Relaxed structures from a DFT study of interstitial O in a stack of amorphous Al2O3 between Mo(110) electrodes

They can include metastable forms and reference structures, such as a clean host or a free molecule. Learned potentials proposed many of the starting structures, and made any amorphous part.

A periodic cell (Al66Mo80O100), relaxed in r2SCAN:
246
Lattice="10.3305 0 0 -0.961 10.8722 0 0.2817 -0.5914 27.2371" pbc="T T T"
Mo 1.251 0.76 0.023
Mo 8.73 4.217 0.032
Mo 3.183 8.219 0
Mo 8.308 9.566 0.002
Mo 5.458 10.573 0.045
Mo 8.93 1.442 0.072
Mo 3.636 2.841 0.067
Mo 6.095 4.986 0.092
Mo 0.81 6.17 0.055
Mo 8.544 6.884 0.068
Mo 7.019 8.673 2.136
Mo 1.753 9.993 2.142
Mo 7.758 0.524 2.194
Mo 5.091 1.207 2.182
Mo 2.468 1.849 2.15
Mo -0.153 2.537 2.2
Mo 7.506 3.203 2.211
Mo 4.869 3.918 2.169
Mo 2.243 4.561 2.18
Mo -0.371 5.203 2.194
Mo 7.285 5.963 2.216
Mo 4.62 6.625 2.2
Mo 1.985 7.254 2.178
Mo -0.647 7.946 2.203
Mo 4.367 9.357 2.151
Mo -0.875 10.679 2.2
Mo 3.907 0.173 4.384
Mo 1.277 0.816 4.415
Mo 8.949 1.512 4.438
Mo 6.309 2.21 4.411
Mo 3.66 2.878 4.408
Mo 1.027 3.538 4.385
Mo 8.712 4.235 4.44
Mo 6.075 4.916 4.43
Mo 3.434 5.581 4.411
Mo 0.785 6.266 4.411
Mo 8.462 6.962 4.394
Mo 5.82 7.642 4.42
Mo 3.187 8.321 4.404
Mo 0.558 8.978 4.413
Mo 8.223 9.667 4.426
Mo 5.592 10.352 4.397
Mo 5.119 1.156 6.617
Mo 2.484 1.873 6.631
Mo 2.238 4.605 6.617
Mo 9.919 5.241 6.614
Mo 4.642 6.663 6.61
Mo 1.976 7.284 6.639
Mo 4.368 9.355 6.631
Mo 1.761 9.964 6.633
Mo 9.437 10.701 6.628
Mo 7.756 0.524 6.673
Mo 10.153 2.55 6.667
Mo 7.527 3.251 6.677
Mo 4.893 3.9 6.678
Mo 7.268 5.934 6.677
Mo 9.669 7.953 6.676
Mo 7.023 8.688 6.65
Mo 1.302 0.683 8.707
Mo 3.378 5.52 8.712
Mo 5.791 7.629 8.725
Mo 3.834 0.15 8.814
Mo 9.075 1.566 8.829
Mo 3.684 2.821 8.771
Mo 8.501 6.977 8.798
Mo 0.58 8.945 8.783
Mo 0.954 3.667 8.873
Mo 8.754 4.258 8.902
Mo 5.991 4.969 8.91
Mo 0.702 6.293 8.88
Mo 3.186 8.204 8.854
Mo 8.202 9.621 8.944
Mo 5.606 10.403 8.895
Mo 6.261 2.186 8.954
O 7.169 3.742 10.141
O 10.12 0.348 10.153
O 2.708 4.174 10.186
O 9.828 3.1 10.326
O 1.325 7.723 10.392
O 4.316 7.903 10.746
O 3.876 -0.081 11.031
Al 4.788 1.561 11.043
Al 7.267 0.725 11.069
O 5.445 5.127 11.242
Al 4.316 9.649 11.2
Al 8.154 8.276 11.424
Al 5.268 6.771 11.651
Al 10.308 0.031 11.849
O 3.27 2.129 11.782
Al 6.898 4.316 11.804
Al 2.599 3.717 11.877
O 0.498 9.886 11.92
Al 2.494 0.513 12.081
O 8.381 1.711 12.067
Al 0.79 8.131 12.052
Al 9.732 3.167 12.229
O 8.576 4.708 12.223
O 6.876 7.339 12.191
O 9.496 7.455 12.43
O 0.983 4.062 12.478
O 8.092 9.868 12.464
O 5.818 1.088 12.551
O 0.817 1.359 12.637
O 3.961 9.556 12.97
O 6.347 3.475 13.302
O 4.765 6.941 13.338
O 3.309 4.217 13.429
Al 9.013 5.973 13.396
O 1.85 7.667 13.418
Al 7.536 2.105 13.621
O 2.948 0.472 13.797
Al 4.754 0.342 13.87
Al 3.541 8.113 13.853
Al 6.437 7.338 13.957
O 9.064 2.958 14.055
Al 1.583 4.552 14.183
Al 7.768 10.17 14.192
Al 4.816 3.721 14.252
O 0.137 5.739 14.359
Al 1.387 1.207 14.492
O 7.6 6.119 14.53
O 7.619 0.65 14.626
O 6.698 8.883 14.602
O 10.319 -0.033 14.814
O 1.07 3.014 14.973
O 4.604 2.16 15.074
Al 1.182 7.099 15.146
O 5.231 5.092 15.317
O 2.386 5.742 15.353
O 4.272 10.49 15.377
O 4.035 7.878 15.558
Al 9.635 3.305 15.724
O 1.707 8.785 15.824
Al 3.97 6.157 15.989
Al 6.891 -0.173 16.105
O 2.004 1.191 16.226
Al 6.876 5.322 16.169
O 7.975 3.839 16.304
Al 3.737 1.492 16.501
Al 10.049 -0.026 16.573
Al 3.483 9.35 16.591
O 0.274 6.984 16.743
O 7.569 9.954 16.681
O 9.835 1.753 16.914
O 0.41 4.103 17.093
O 6.757 6.845 17.09
O 6.764 1.212 17.245
Al 1.439 2.609 17.285
Al 0.837 8.546 17.396
O 5.255 9.517 17.49
O 4.188 0.185 17.573
Al 6.983 2.916 17.645
Al 6.796 8.52 17.58
O -0.164 9.993 17.596
O 3.216 2.794 17.698
O 6.003 4.35 17.662
O 4.038 6.164 17.701
Al 0.427 5.661 17.898
O 2.635 8.621 18.115
Al 5.73 0.27 18.605
Al 9.525 1.865 18.701
Al 5.33 5.519 18.82
O 8.287 3.087 18.917
O 1.756 6.142 19
Al 3.268 7.142 18.976
O 0.869 2.316 19.096
O 9.433 0.222 19.199
O 5.599 2.12 19.24
O 9.565 5.787 19.163
O 0.333 8.35 19.197
Al 4.029 2.911 19.269
O 7.366 8.549 19.283
Al -0.514 9.888 19.443
Al 2.25 9.636 19.617
Al 8.376 4.687 19.709
O 4.956 7.134 19.731
O 3.989 4.578 19.824
O 3.807 10.262 19.938
O 1.914 -0.103 20.04
O 6.973 0.262 20.006
O 6.712 5.213 20.035
Al 0.835 6.997 20.321
Al 7.429 10.105 20.362
Al 1.607 1.566 20.542
Al 6.458 7.606 20.595
O 2.354 8.152 20.598
O 3.275 2.089 20.683
Al 6.543 1.83 20.875
O 9.065 9.792 21.154
O 9.073 4.536 21.377
Al 3.244 5.008 21.397
Al 4.765 10.05 21.399
O 8.144 1.97 21.496
O 6.307 9.153 21.45
O 5.671 3.267 21.607
O -0.341 7.412 21.633
O 1.936 6.113 21.671
Al 6.184 4.965 21.896
O 7.276 6.594 21.918
O 0.593 2.02 21.971
O 5.443 0.828 22.148
Al 9.351 2.946 22.139
O 4.618 5.834 22.129
Al 4.226 2.409 22.245
Al 8.971 6.125 22.152
Al 2.653 7.704 22.359
O 3.923 8.942 22.501
O 2.955 3.716 22.562
Al -0.437 9.034 22.585
O 1.396 -0.297 23.433
O 1.234 8.291 23.488
Al 0.703 1.303 23.673
O 8.412 8.869 23.652
O 9.275 3.481 23.814
O 6.166 4.701 23.753
Al 4.793 5.961 23.943
O 8.906 6.136 23.898
O 4.404 2.154 24.009
O 5.864 7.392 24.021
O 5.775 10.215 23.978
Al 5.516 0.696 24.068
O 9.313 0.945 24.062
O 3.336 7.123 24.069
Al 7.607 7.328 24.176
Al 4.628 8.764 24.199
Al 7.504 10.279 24.245
Al 2.375 3.939 24.251
O 1.163 5.295 24.429
O 6.739 1.949 24.717
O 1.494 2.484 24.716
Al 1.529 9.804 24.709
O 3.329 10.241 24.691
Al 5.486 3.404 24.852
O 3.905 4.647 24.903
Al 9.746 4.876 24.91
Al 1.683 7.01 24.88
Al 8.48 2.348 24.986
O 7.75 7.46 25.964
O 4.939 8.47 26.025
O 7.509 10.176 26.006
Mo 4.148 -0.339 27.088
Mo 1.266 2.84 27.062
Mo 3.743 5.014 27.113
Mo 0.866 8.416 27.141
Mo 6.552 1.729 27.162
Mo 6.084 7.058 27.207

A periodic cell (Al66Mo80O100), relaxed in r2SCAN:
246
Lattice="10.3305 0 0 -0.961 10.8722 0 0.2817 -0.5914 27.2371" pbc="T T T"
Mo 1.231 0.782 0.027
Mo 8.707 4.237 0.033
Mo 3.164 8.25 0.013
Mo 8.284 9.586 0.012
Mo 8.904 1.464 0.077
Mo 3.617 2.864 0.071
Mo 6.077 5.016 0.103
Mo 0.787 6.203 0.057
Mo 8.527 6.904 0.072
Mo 5.434 10.591 0.052
Mo 6.993 8.701 2.145
Mo 1.729 10.023 2.149
Mo 7.732 0.552 2.198
Mo 5.071 1.235 2.186
Mo 2.446 1.876 2.158
Mo -0.173 2.567 2.206
Mo 7.484 3.229 2.212
Mo 4.847 3.945 2.183
Mo 2.224 4.595 2.183
Mo -0.393 5.234 2.205
Mo 7.26 5.994 2.216
Mo 4.596 6.653 2.214
Mo 1.962 7.283 2.188
Mo -0.667 7.975 2.213
Mo 4.34 9.381 2.168
Mo -0.896 10.702 2.203
Mo 3.89 0.204 4.4
Mo 1.264 0.844 4.417
Mo 8.932 1.547 4.428
Mo 6.29 2.246 4.42
Mo 3.647 2.918 4.413
Mo 1.02 3.571 4.392
Mo 8.685 4.29 4.43
Mo 6.061 4.948 4.438
Mo 3.413 5.627 4.424
Mo 0.775 6.303 4.42
Mo 8.449 7.001 4.404
Mo 5.807 7.673 4.436
Mo 3.16 8.366 4.427
Mo 0.548 9.011 4.427
Mo 8.202 9.705 4.428
Mo 5.57 10.392 4.411
Mo 5.096 1.195 6.642
Mo 2.478 1.924 6.63
Mo 10.115 2.632 6.592
Mo 2.23 4.65 6.634
Mo 9.913 5.284 6.61
Mo 4.633 6.699 6.624
Mo 4.344 9.386 6.649
Mo 9.417 10.724 6.614
Mo 7.74 0.561 6.672
Mo 7.528 3.273 6.686
Mo 4.885 3.929 6.7
Mo 7.258 5.965 6.688
Mo 1.947 7.34 6.682
Mo 9.65 7.982 6.676
Mo 6.998 8.731 6.651
Mo 1.732 10.013 6.7
Mo 1.191 0.967 8.611
Mo 3.385 5.583 8.717
Mo 5.772 7.69 8.73
Mo 3.905 0.158 8.843
Mo 8.511 6.997 8.77
Mo 9.147 1.559 8.856
Mo 6.237 2.212 8.927
Mo 3.687 2.853 8.855
Mo 0.985 3.698 8.861
Mo 8.794 4.326 8.926
Mo 6.024 4.991 8.915
Mo 0.707 6.435 8.915
Mo 3.218 8.192 8.917
Mo 0.495 9.093 8.942
Mo 8.283 9.702 8.941
Mo 5.582 10.495 8.882
O 7.19 3.69 10.084
O 1.868 0.019 10.193
O 2.697 4.257 10.183
O 9.83 3.089 10.283
O 1.369 7.8 10.428
O 4.417 7.935 10.771
Al 7.862 0.327 11.004
O 4.11 -0.14 11.085
Al 4.979 1.491 11.152
O 5.564 5.155 11.165
Al 0.217 -0.161 11.318
Al 4.516 9.644 11.337
Al 8.25 8.271 11.351
O 3.303 2.084 11.521
Al 5.349 6.768 11.66
Al 2.601 3.635 11.835
Al 6.965 4.254 11.775
Al 2.532 0.433 11.931
O 8.227 1.8 11.955
O 6.938 7.4 12.133
Al 0.848 8.078 12.142
Al 9.778 2.963 12.227
O 8.628 4.664 12.164
O 0.527 9.774 12.249
O 8.052 10.068 12.227
O 0.709 1.3 12.37
O 0.994 3.988 12.432
O 9.525 7.414 12.403
O 5.748 1.186 12.761
O 4.036 9.537 13.066
O 6.333 3.537 13.287
Al 9.065 5.902 13.342
O 3.328 4.116 13.383
O 4.878 6.926 13.355
O 1.953 7.557 13.435
Al 7.394 2.047 13.524
O 2.939 0.586 13.686
Al 4.701 0.355 13.937
Al 6.567 7.358 13.92
Al 3.619 8.06 13.884
O 9.006 2.853 14.001
Al 7.828 10.282 14.015
Al 1.603 4.489 14.132
Al 4.823 3.684 14.26
O 0.186 5.693 14.315
Al 1.369 1.175 14.398
O 7.657 6.083 14.477
O 6.895 8.915 14.472
O 7.621 0.64 14.608
O 10.329 -0.028 14.763
O 1.021 2.949 14.851
Al 1.241 7.021 15.14
O 4.597 2.16 15.154
O 5.256 5.043 15.325
O 2.438 5.657 15.329
O 4.252 10.486 15.428
Al 9.633 3.23 15.641
O 4.073 7.832 15.594
O 1.735 8.734 15.821
Al 4.006 6.099 15.997
Al 6.909 -0.163 16.095
Al 6.911 5.329 16.122
O 1.997 1.185 16.178
O 8.001 3.827 16.256
Al 10.041 -0.077 16.515
Al 3.716 1.457 16.543
Al 3.491 9.309 16.613
O 0.319 6.913 16.716
O 7.545 9.948 16.706
O 9.823 1.7 16.892
O 0.442 4.04 17.035
O 6.755 6.886 16.957
O 6.738 1.211 17.255
Al 1.409 2.537 17.307
Al 0.822 8.489 17.373
O 5.243 9.507 17.506
O 4.142 0.134 17.628
Al 7.033 2.922 17.553
Al 6.786 8.51 17.566
O -0.17 9.95 17.551
O 6.065 4.355 17.676
O 4.016 6.064 17.714
O 3.173 2.724 17.759
Al 0.391 5.59 17.879
O 2.623 8.56 18.128
Al 5.729 0.254 18.623
Al 9.484 1.794 18.672
O 8.254 3.011 18.9
Al 5.281 5.411 18.868
Al 3.241 7.066 18.948
O 9.424 5.702 19.009
O 1.701 6.099 19.035
O 0.815 2.265 19.103
O 9.412 0.159 19.188
O 0.258 8.276 19.153
O 5.526 2.046 19.306
Al 3.966 2.827 19.329
O 7.32 8.494 19.284
Al -0.527 9.838 19.404
Al 2.276 9.653 19.581
Al 8.321 4.614 19.689
O 4.91 7.058 19.744
O 3.94 4.508 19.856
O 1.893 -0.14 19.994
O 6.98 0.246 20.049
O 3.834 10.216 19.952
O 6.661 5.114 20.082
Al 0.849 7.035 20.341
Al 7.417 10.048 20.356
Al 1.544 1.507 20.547
Al 6.411 7.567 20.596
O 2.272 8.209 20.633
O 3.203 2.03 20.745
Al 6.495 1.815 20.898
O 9.061 9.765 21.145
O 9.102 4.537 21.34
Al 3.222 4.992 21.426
Al 4.772 10.035 21.42
O 8.079 2.025 21.536
O 6.296 9.109 21.462
O -0.358 7.393 21.634
O 5.601 3.236 21.652
O 1.948 6.134 21.687
Al 6.154 4.921 21.919
O 7.247 6.563 21.911
O 0.548 1.994 21.976
Al 9.334 2.958 22.132
Al 8.944 6.109 22.132
O 5.409 0.802 22.176
O 4.602 5.808 22.154
Al 4.167 2.378 22.28
Al 2.632 7.72 22.368
O 3.918 8.928 22.517
O 2.913 3.706 22.593
Al -0.454 9.024 22.582
O 1.377 -0.294 23.439
O 1.213 8.291 23.504
Al 0.676 1.303 23.68
O 8.397 8.87 23.657
O 9.262 3.488 23.812
O 6.152 4.686 23.78
O 8.886 6.134 23.886
O 4.37 2.135 24.043
Al 4.776 5.952 23.959
O 5.851 7.38 24.037
O 5.759 10.204 23.987
Al 5.495 0.682 24.077
O 9.29 0.946 24.078
O 3.322 7.125 24.092
Al 7.594 7.327 24.176
Al 4.614 8.751 24.21
Al 2.35 3.937 24.28
Al 7.487 10.277 24.254
O 1.145 5.301 24.451
O 6.716 1.94 24.732
O 1.462 2.482 24.735
Al 1.509 9.808 24.712
O 3.31 10.235 24.706
Al 5.462 3.39 24.862
O 3.888 4.641 24.927
Al 9.722 4.885 24.907
Al 1.667 7.016 24.888
Al 8.457 2.357 24.979
O 7.736 7.477 25.966
O 4.928 8.48 26.037
O 7.484 10.195 26.018
Mo 4.123 -0.317 27.096
Mo 1.242 2.858 27.077
Mo 3.716 5.041 27.136
Mo 6.525 1.756 27.164
Mo 6.069 7.078 27.215
Mo 0.846 8.435 27.151

A periodic cell (Al66Mo80O100), relaxed in r2SCAN:
246
Lattice="10.3305 0 0 -0.961 10.8722 0 0.2817 -0.5914 27.2371" pbc="T T T"
Mo 1.231 0.752 0.027
Mo 8.714 4.211 0.032
Mo 3.167 8.219 0.007
Mo 5.433 10.56 0.049
Mo 8.904 1.431 0.075
Mo 3.614 2.829 0.07
Mo 6.078 4.977 0.103
Mo 0.799 6.168 0.056
Mo 8.521 6.868 0.066
Mo 6.99 8.66 2.135
Mo 1.734 9.989 2.147
Mo 7.743 0.518 2.196
Mo 5.072 1.2 2.185
Mo 2.448 1.841 2.156
Mo -0.171 2.531 2.206
Mo 7.484 3.194 2.212
Mo 4.851 3.911 2.182
Mo 2.228 4.554 2.185
Mo -0.387 5.194 2.199
Mo 7.268 5.958 2.217
Mo 4.598 6.614 2.207
Mo 1.967 7.247 2.177
Mo -0.664 7.943 2.208
Mo 4.346 9.346 2.157
Mo -0.895 10.666 2.2
Mo 3.89 0.163 4.4
Mo 1.257 0.808 4.411
Mo 8.922 1.517 4.429
Mo 6.297 2.201 4.413
Mo 3.647 2.868 4.412
Mo 1.012 3.525 4.407
Mo 8.692 4.238 4.438
Mo 6.057 4.902 4.439
Mo 3.413 5.579 4.415
Mo 0.776 6.255 4.415
Mo 8.445 6.957 4.392
Mo 5.805 7.636 4.431
Mo 3.165 8.316 4.414
Mo 0.551 8.961 4.41
Mo 8.209 9.668 4.436
Mo 5.566 10.355 4.411
Mo 2.467 1.867 6.638
Mo 2.241 4.596 6.638
Mo 9.913 5.245 6.604
Mo 4.632 6.657 6.624
Mo 6.99 8.682 6.647
Mo 4.347 9.352 6.648
Mo 9.374 10.664 6.559
Mo 7.732 0.532 6.686
Mo 5.086 1.155 6.652
Mo 10.148 2.566 6.662
Mo 7.534 3.232 6.698
Mo 4.891 3.897 6.673
Mo 7.259 5.928 6.681
Mo 1.971 7.29 6.66
Mo 9.654 7.95 6.669
Mo 1.732 9.972 6.654
Mo 1.218 0.714 8.691
Mo 3.385 5.494 8.71
Mo 5.756 7.638 8.724
Mo 8.454 6.949 8.765
Mo 0.492 9.027 8.803
Mo 3.9 0.144 8.881
Mo 9.195 1.496 8.9
Mo 3.7 2.794 8.904
Mo 0.906 3.816 8.903
Mo 8.729 4.281 8.931
Mo 5.997 4.946 8.923
Mo 0.681 6.297 8.896
Mo 3.152 8.248 8.879
Mo 8.247 9.666 8.945
Mo 5.605 10.443 8.879
Mo 6.216 2.194 8.95
O 2.457 1.35 10.049
O 7.17 3.671 10.136
O 2.734 4.155 10.213
O 9.829 3.095 10.301
O 1.361 7.739 10.336
O 4.384 7.932 10.735
Al 7.776 0.398 11.017
O 4.113 -0.027 11.095
Al 5.073 1.561 11.247
O 5.548 5.175 11.185
Al 0.122 -0.002 11.301
Al 8.226 8.346 11.339
Al 4.462 9.657 11.281
Al 5.343 6.801 11.645
Al 6.974 4.315 11.797
O 0.642 9.951 11.769
Al 2.57 0.694 11.901
Al 2.691 3.74 11.92
O 8.29 1.823 11.983
O 3.607 2.267 11.985
Al 0.869 8.207 12.018
O 6.94 7.432 12.124
Al 9.801 3.054 12.234
O 8.641 4.747 12.163
O 8.088 10.114 12.247
O 0.771 1.379 12.375
O 1.036 4.042 12.45
O 9.547 7.559 12.388
O 5.901 1.114 12.795
O 4.024 9.552 13.017
O 6.334 3.546 13.28
Al 9.067 6.017 13.319
O 4.867 6.974 13.335
O 1.905 7.696 13.39
Al 7.437 2.077 13.545
O 3.326 4.359 13.452
O 2.911 0.507 13.694
Al 4.705 0.346 13.899
Al 6.546 7.415 13.909
Al 3.597 8.099 13.857
O 9.034 2.932 14
Al 7.849 10.322 14.032
Al 4.812 3.751 14.243
Al 1.596 4.587 14.159
O 0.18 5.791 14.296
Al 1.403 1.214 14.42
O 7.653 6.15 14.462
O 6.885 8.97 14.464
O 7.709 0.709 14.664
O 10.37 -0.006 14.758
O 1.052 3.014 14.875
O 4.563 2.216 15.108
Al 1.208 7.128 15.127
O 5.257 5.104 15.327
O 2.395 5.773 15.374
O 4.3 10.524 15.393
Al 9.641 3.283 15.648
O 4.072 7.893 15.566
O 1.727 8.804 15.812
Al 3.997 6.166 15.995
Al 6.939 -0.12 16.098
Al 6.911 5.377 16.115
O 2.002 1.226 16.186
O 8.005 3.88 16.256
Al 10.061 -0.03 16.515
Al 3.723 1.524 16.518
Al 3.51 9.373 16.596
O 0.279 6.996 16.716
O 7.575 9.977 16.708
O 9.838 1.748 16.892
O 0.429 4.097 17.04
O 6.797 6.918 16.982
O 6.77 1.255 17.258
Al 1.415 2.593 17.299
Al 0.839 8.556 17.375
O 5.263 9.548 17.499
O 4.179 0.2 17.575
Al 7.044 2.968 17.561
Al 6.808 8.55 17.575
O -0.159 10.011 17.572
O 3.183 2.786 17.738
O 6.064 4.391 17.679
O 4.056 6.153 17.71
Al 0.429 5.657 17.858
O 2.637 8.624 18.109
Al 5.725 0.287 18.61
Al 9.498 1.842 18.677
O 8.288 3.09 18.892
Al 5.304 5.478 18.857
O 1.75 6.144 18.981
Al 3.265 7.14 18.961
O 0.835 2.307 19.098
O 9.559 5.772 19.125
O 9.414 0.211 19.207
O 0.311 8.346 19.169
O 5.548 2.083 19.293
Al 3.993 2.876 19.303
O 7.352 8.527 19.291
Al -0.527 9.886 19.42
Al 2.243 9.642 19.606
Al 8.37 4.683 19.696
O 3.976 4.55 19.842
O 4.937 7.11 19.751
O 3.8 10.255 19.937
O 1.897 -0.108 20.027
O 6.963 0.25 20.034
O 6.708 5.215 20.071
Al 0.821 7 20.295
Al 7.418 10.083 20.365
Al 1.567 1.551 20.544
Al 6.445 7.584 20.603
O 2.32 8.164 20.597
O 3.228 2.078 20.719
Al 6.512 1.825 20.885
O 9.059 9.784 21.15
O 9.085 4.541 21.364
Al 3.234 5.003 21.41
Al 4.759 10.044 21.394
O 8.11 1.999 21.502
O 6.296 9.132 21.46
O 5.643 3.261 21.637
O -0.349 7.406 21.62
O 1.93 6.114 21.664
Al 6.176 4.951 21.919
O 0.564 2.011 21.977
O 7.271 6.592 21.958
Al 9.336 2.952 22.132
O 4.611 5.822 22.144
O 5.418 0.818 22.162
Al 8.974 6.119 22.151
Al 4.197 2.4 22.262
Al 2.632 7.706 22.349
O 3.907 8.937 22.501
O 2.938 3.718 22.583
Al -0.453 9.028 22.576
O 1.377 -0.3 23.438
O 1.215 8.286 23.488
Al 0.678 1.298 23.674
O 8.398 8.86 23.651
O 9.257 3.475 23.813
O 6.157 4.698 23.778
O 8.912 6.131 23.9
O 4.38 2.145 24.028
Al 4.773 5.955 23.953
O 5.842 7.386 24.034
O 5.755 10.206 23.986
Al 5.496 0.686 24.067
O 9.292 0.934 24.071
O 3.316 7.118 24.072
Al 7.589 7.31 24.149
Al 4.609 8.755 24.197
Al 7.486 10.265 24.247
Al 2.362 3.929 24.268
O 1.152 5.286 24.445
O 6.717 1.939 24.727
O 1.47 2.476 24.726
Al 1.509 9.797 24.706
O 3.308 10.234 24.698
Al 5.468 3.395 24.86
O 3.892 4.642 24.92
Al 9.732 4.866 24.91
Al 1.664 7.006 24.875
Al 8.459 2.341 24.981
O 7.736 7.446 25.952
O 4.92 8.463 26.031
O 7.486 10.166 26.01
Mo 4.127 -0.342 27.088
Mo 1.248 2.826 27.062
Mo 3.725 5.01 27.128
Mo 0.845 8.403 27.141
Mo 6.535 1.723 27.166
Mo 6.078 7.058 27.209
Mo 8.575 8.963 27.232
